Relaxed crystal structures

Ba2Ag3Cd (Imm2), relaxed in r2SCAN:
{"group": "Imm2", "cell": {"a": 4.898, "b": 8.913, "c": 8.48}, "sites": [["Ba", "4d", 0, 0.2513, 0], ["Ag", "2a", 0, 0, 0.3333], ["Ag", "2a", 0, 0, 0.6653], ["Ag", "2b", 0, 0.5, 0.6676], ["Cd", "2b", 0, 0.5, 0.3332]]}

KBa (P-3m1), relaxed in r2SCAN:
{"group": "P-3m1", "cell": {"a": 4.642, "c": 23.116}, "sites": [["Ba", "1a", 0, 0, 0], ["Ba", "2d", "1/3", "2/3", 0.1587], ["K", "2d", "1/3", "2/3", 0.6711], ["K", "1b", 0, 0, 0.5]]}

KBa (P-3m1), relaxed in r2SCAN:
{"group": "P-3m1", "cell": {"a": 4.67, "c": 15.196}, "sites": [["Ba", "2d", "1/3", "2/3", 0.1179], ["K", "2d", "1/3", "2/3", 0.6314]]}

KBa (P-3m1), relaxed in r2SCAN:
{"group": "P-3m1", "cell": {"a": 4.607, "c": 15.605}, "sites": [["Ba", "2d", "1/3", "2/3", 0.1179], ["K", "2d", "1/3", "2/3", 0.6296]]}

CsBa2Au2Cd (P4/mmm), relaxed in PBE:
{"group": "P4/mmm", "cell": {"a": 4.256, "c": 12.683}, "sites": [["Cd", "1a", 0, 0, 0], ["Ba", "2h", 0.5, 0.5, 0.1706], ["Au", "2g", 0, 0, 0.2857], ["Cs", "1d", 0.5, 0.5, 0.5]]}

BaAg (Cmcm), relaxed in PBE:
{"group": "Cmcm", "cell": {"a": 4.684, "b": 12.629, "c": 5.011}, "sites": [["Ba", "4c", 0, 0.1376, 0.25], ["Ag", "4c", 0, 0.4331, 0.25]]}

Ba2Au3Zn (P-6m2), relaxed in PBE:
{"group": "P-6m2", "cell": {"a": 4.801, "c": 8.734}, "sites": [["Ba", "2g", 0, 0, 0.2433], ["Au", "1c", "1/3", "2/3", 0], ["Au", "1e", "2/3", "1/3", 0], ["Au", "1d", "1/3", "2/3", 0.5], ["Zn", "1f", "2/3", "1/3", 0.5]]}

BaCaAu2 (Pmmn), relaxed in r2SCAN:
{"group": "Pmmn", "origin": 2, "cell": {"a": 4.262, "b": 4.727, "c": 11.755}, "sites": [["Ba", "2a", 0.25, 0.25, 0.8768], ["Au", "2a", 0.25, 0.25, 0.1972], ["Au", "2b", 0.25, 0.75, 0.3478], ["Ca", "2b", 0.25, 0.75, 0.6017]]}

LiBaCaAu (Pmmn), relaxed in PBE:
{"group": "Pmmn", "origin": 2, "cell": {"a": 4.438, "b": 4.576, "c": 13.109}, "sites": [["Ba", "2a", 0.25, 0.25, 0.8727], ["Au", "2a", 0.25, 0.25, 0.2306], ["Li", "2b", 0.25, 0.75, 0.3346], ["Ca", "2b", 0.25, 0.75, 0.6026]]}

LiBaSrAu (Pmmn), relaxed in r2SCAN:
{"group": "Pmmn", "origin": 2, "cell": {"a": 4.682, "b": 4.718, "c": 12.636}, "sites": [["Ba", "2a", 0.25, 0.25, 0.8929], ["Au", "2a", 0.25, 0.25, 0.1971], ["Li", "2b", 0.25, 0.75, 0.3072], ["Sr", "2b", 0.25, 0.75, 0.6144]]}
